Relaxed structures: Cmc21 ZrGeTe4(010) on P-3m1 MgAl2C2(10-11)

2 cells of ZrGeTe4(010) on 4 of MgAl2C2(10-11), with [100] along [01-1-1]; the film is strained by +2.6% and −4.4% in the plane and +1.6% along its normal. The learned potential PET-MAD placed the film on the substrate, for up to three pairs of terminations. DFT then relaxed up to 6 Å on each side of the interface, with the rest of the substrate held and the rest of the film rigid, and the same atoms of each slab alone.

The interface (56 Al, 56 C, 12 Ge, 28 Mg, 48 Te and 12 Zr atoms), relaxed in r2SCAN+rVV10:
212
Lattice="-5.0493 6.4559 0 -8.4155 -6.4559 0 0 0 57.6" pbc="T T F"
Al -8.418 -4.186 7.237
Al -10.101 2.27 7.237
Al -6.735 2.27 7.237
Al -3.369 2.27 7.237
C -10.1 -3.281 7.677
C -6.734 -3.281 7.677
C -8.417 3.175 7.677
C -5.051 3.175 7.677
Mg -11.779 -1.329 7.813
Mg -8.413 -1.329 7.813
Mg -5.047 -1.329 7.813
Mg -6.73 5.126 7.813
C -8.417 -6.055 8.051
C -10.1 0.401 8.051
C -6.734 0.401 8.051
C -3.368 0.401 8.051
Al -11.784 1.175 8.76
Al -8.418 1.175 8.76
Al -5.052 1.175 8.76
Al -1.686 1.175 8.76
Al -10.099 -2.803 9.637
Al -6.733 -2.803 9.637
Al -8.416 3.653 9.637
Al -5.049 3.653 9.637
C -11.781 -1.952 10.316
C -8.415 -1.952 10.316
C -5.049 -1.952 10.316
C -6.732 4.504 10.316
Mg -10.1 -0.126 10.522
Mg -6.734 -0.126 10.522
Mg -3.367 -0.126 10.522
Mg -5.051 6.33 10.522
C -6.732 -4.766 10.693
C -8.415 1.69 10.693
C -5.049 1.69 10.693
C -1.683 1.69 10.693
Al -8.416 -3.898 11.317
Al -10.099 2.558 11.317
Al -6.733 2.558 11.317
Al -3.367 2.558 11.317
Al -11.782 -1.488 12.274
Al -8.415 -1.488 12.274
Al -5.049 -1.488 12.274
Al -6.732 4.968 12.274
C -10.099 -0.635 12.931
C -6.732 -0.635 12.931
C -3.366 -0.635 12.931
C -5.049 5.821 12.931
Mg -11.782 1.19 13.096
Mg -8.415 1.19 13.096
Mg -5.049 1.19 13.096
Mg -1.683 1.19 13.096
C -8.415 -3.441 13.262
C -5.049 -3.441 13.262
C -6.732 3.015 13.262
C -3.366 3.015 13.262
Al -10.099 -2.587 13.919
Al -6.732 -2.587 13.919
Al -8.415 3.868 13.919
Al -5.049 3.868 13.919
Al -10.099 -0.171 14.875
Al -6.732 -0.171 14.875
Al -3.366 -0.171 14.875
Al -5.049 6.284 14.875
C -11.782 0.682 15.532
C -8.415 0.682 15.532
C -5.049 0.682 15.532
C -1.683 0.682 15.532
Mg -8.415 -3.949 15.697
Mg -10.099 2.507 15.697
Mg -6.732 2.507 15.697
Mg -3.366 2.507 15.697
C -10.099 -2.124 15.863
C -6.732 -2.124 15.863
C -3.366 -2.124 15.863
C -5.049 4.332 15.863
Al -11.782 -1.271 16.52
Al -8.416 -1.271 16.52
Al -5.049 -1.271 16.52
Al -1.683 -1.271 16.52
Al -11.782 1.145 17.476
Al -8.415 1.145 17.476
Al -5.049 1.145 17.476
Al -1.683 1.145 17.476
C -8.416 -4.458 18.133
C -10.099 1.998 18.133
C -6.732 1.998 18.133
C -3.366 1.998 18.133
Mg -10.099 -2.633 18.299
Mg -6.732 -2.633 18.299
Mg -8.415 3.823 18.299
Mg -5.049 3.823 18.299
C -11.782 -0.808 18.464
C -8.415 -0.808 18.464
C -5.049 -0.808 18.464
C -1.683 -0.808 18.464
Al -8.415 -6.407 19.128
Al -10.099 0.048 19.122
Al -6.733 0.05 19.123
Al -3.364 0.048 19.132
Al -8.415 -3.999 20.089
Al -10.106 2.462 20.078
Al -6.728 2.465 20.079
Al -3.362 2.462 20.086
C -10.096 -3.133 20.734
C -6.734 -3.133 20.723
C -8.42 3.316 20.691
C -5.044 3.328 20.709
Mg -11.774 -1.306 20.896
Mg -8.421 -1.326 20.896
Mg -5.062 -1.305 20.893
Mg -6.713 5.152 20.906
C -8.412 -5.93 21.082
C -10.105 0.512 21.07
C -6.726 0.519 21.07
C -3.363 0.529 21.085
Al -8.419 1.348 21.732
Al -6.728 -5.095 21.772
Al -5.051 1.371 21.761
Al -1.677 1.373 21.775
Al -8.414 3.817 22.616
Al -10.106 -2.623 22.683
Al -6.725 -2.629 22.668
Al -5.032 3.822 22.659
C -5.038 -1.822 23.313
C -6.733 4.638 23.283
C -11.78 -1.818 23.373
C -8.411 -1.832 23.36
Mg -3.351 -0.116 23.545
Mg -10.088 -0.102 23.61
Mg -6.758 -0.101 23.588
Mg -5.047 6.325 23.608
C -6.718 -4.582 23.726
C -8.408 1.849 23.662
C -5.047 1.918 23.691
C -1.684 1.87 23.737
Al -8.407 -3.701 24.213
Al -5.026 -3.691 24.217
Al -6.747 2.786 24.205
Al -3.368 2.77 24.267
Te -8.257 3.687 26.528
Te -5.814 0.335 26.617
Te -3.849 2.019 27.612
Te -6.286 5.263 27.934
Te -6.548 -2.749 28.087
Te -9.082 0.498 28.083
Zr -4.126 -0.896 28.64
Zr -6.682 2.348 28.628
Ge -8.075 -1.316 29.84
Ge -10.6 1.893 29.847
Te -9.017 -4.605 29.893
Te -11.537 -1.39 29.89
Te -6.063 0.218 30.626
Te -8.603 3.433 30.641
Ge -2.594 0.308 30.658
Ge -5.127 3.535 30.651
Zr -9.635 -2.494 31.901
Zr -12.162 0.733 31.896
Te -3.571 2.143 32.379
Te -6.096 5.371 32.379
Te -6.766 -2.853 32.685
Te -9.291 0.375 32.685
Te -8.642 -4.307 34.063
Te -11.166 -1.079 34.063
Te -4.435 -1.071 34.7
Te -6.96 2.157 34.7
Te -2.55 0.369 36.081
Te -5.075 3.597 36.081
Te -7.781 -1.082 36.389
Te -10.306 2.146 36.389
Zr -5.434 0.735 36.878
Zr -7.959 3.963 36.878
Te -10.278 -2.992 38.122
Ge -6.804 -2.922 38.123
Te -12.802 0.236 38.122
Ge -9.329 0.306 38.123
Te -4.802 -1.373 38.902
Te -7.327 1.855 38.902
Ge -3.857 1.911 38.905
Ge -6.381 5.139 38.905
Zr -8.38 -4.108 40.146
Zr -10.905 -0.88 40.146
Te -2.309 0.529 40.638
Te -4.834 3.757 40.638
Te -8.028 -1.239 40.944
Te -10.553 1.989 40.944
Te -9.904 -2.693 42.322
Te -12.429 0.535 42.322
Te -5.697 0.543 42.959
Te -8.222 3.771 42.959
Te -3.812 1.983 44.34
Te -6.337 5.211 44.34
Te -6.519 -2.696 44.648
Te -9.044 0.532 44.648
Zr -4.172 -0.879 45.137
Zr -6.697 2.349 45.137
Te -9.016 -4.604 46.385
Te -11.541 -1.376 46.385
Ge -8.077 -1.306 46.365
Ge -10.602 1.922 46.365
Te -6.074 0.239 47.14
Te -8.599 3.467 47.14
Ge -2.604 0.313 47.163
Ge -5.129 3.541 47.163
Zr -9.621 -2.483 48.399
Zr -12.146 0.745 48.399
Te -3.596 2.135 48.9
Te -6.12 5.363 48.9
Te -6.735 -2.828 49.219
Te -9.26 0.4 49.219
Te -8.638 -4.314 50.509
Te -11.162 -1.086 50.509

The strained slab of Cmc21 ZrGeTe4(010) alone (12 Ge, 48 Te and 12 Zr atoms), relaxed in r2SCAN+rVV10:
72
Lattice="-5.0493 6.4559 0 -8.4155 -6.4559 0 0 0 38.4" pbc="T T F"
Te -5.641 0.639 7.175
Te -8.165 3.868 7.175
Te -3.752 2.109 8.489
Te -6.276 5.337 8.489
Te -6.494 -2.606 8.778
Te -9.019 0.622 8.778
Zr -4.11 -0.767 9.31
Zr -6.635 2.461 9.31
Ge -8.037 -1.206 10.517
Ge -10.562 2.022 10.518
Te -8.971 -4.503 10.579
Te -11.496 -1.275 10.579
Te -6.034 0.331 11.307
Ge -2.559 0.408 11.337
Te -8.558 3.559 11.307
Ge -5.083 3.636 11.337
Zr -9.591 -2.386 12.576
Zr -12.115 0.842 12.576
Te -3.527 2.246 13.059
Te -6.052 5.474 13.059
Te -6.722 -2.749 13.365
Te -9.247 0.478 13.365
Te -8.598 -4.203 14.744
Te -11.122 -0.975 14.744
Te -4.391 -0.967 15.381
Te -6.915 2.261 15.381
Te -2.506 0.473 16.761
Te -5.03 3.7 16.761
Te -7.737 -0.978 17.069
Te -10.262 2.25 17.069
Zr -5.39 0.839 17.558
Zr -7.915 4.067 17.558
Te -10.233 -2.888 18.802
Ge -6.76 -2.818 18.803
Te -12.758 0.34 18.802
Ge -9.285 0.41 18.803
Te -4.758 -1.269 19.582
Te -7.283 1.959 19.582
Ge -3.813 2.015 19.585
Ge -6.337 5.242 19.585
Zr -8.336 -4.005 20.826
Zr -10.861 -0.777 20.826
Te -2.265 0.632 21.318
Te -4.79 3.86 21.318
Te -7.984 -1.135 21.624
Te -10.509 2.092 21.624
Te -9.86 -2.589 23.003
Te -12.385 0.639 23.003
Te -5.653 0.647 23.64
Te -8.178 3.875 23.64
Te -3.768 2.086 25.02
Te -6.293 5.314 25.02
Te -6.475 -2.592 25.328
Te -9 0.636 25.328
Zr -4.128 -0.775 25.817
Zr -6.653 2.453 25.817
Ge -8.033 -1.202 27.046
Ge -10.558 2.026 27.046
Te -8.972 -4.5 27.066
Te -11.496 -1.272 27.066
Te -6.03 0.343 27.82
Ge -2.56 0.417 27.843
Te -8.555 3.571 27.82
Ge -5.085 3.645 27.843
Zr -9.577 -2.379 29.079
Zr -12.102 0.849 29.079
Te -3.552 2.238 29.581
Te -6.076 5.466 29.581
Te -6.691 -2.724 29.899
Te -9.216 0.504 29.899
Te -8.594 -4.21 31.19
Te -11.118 -0.983 31.19
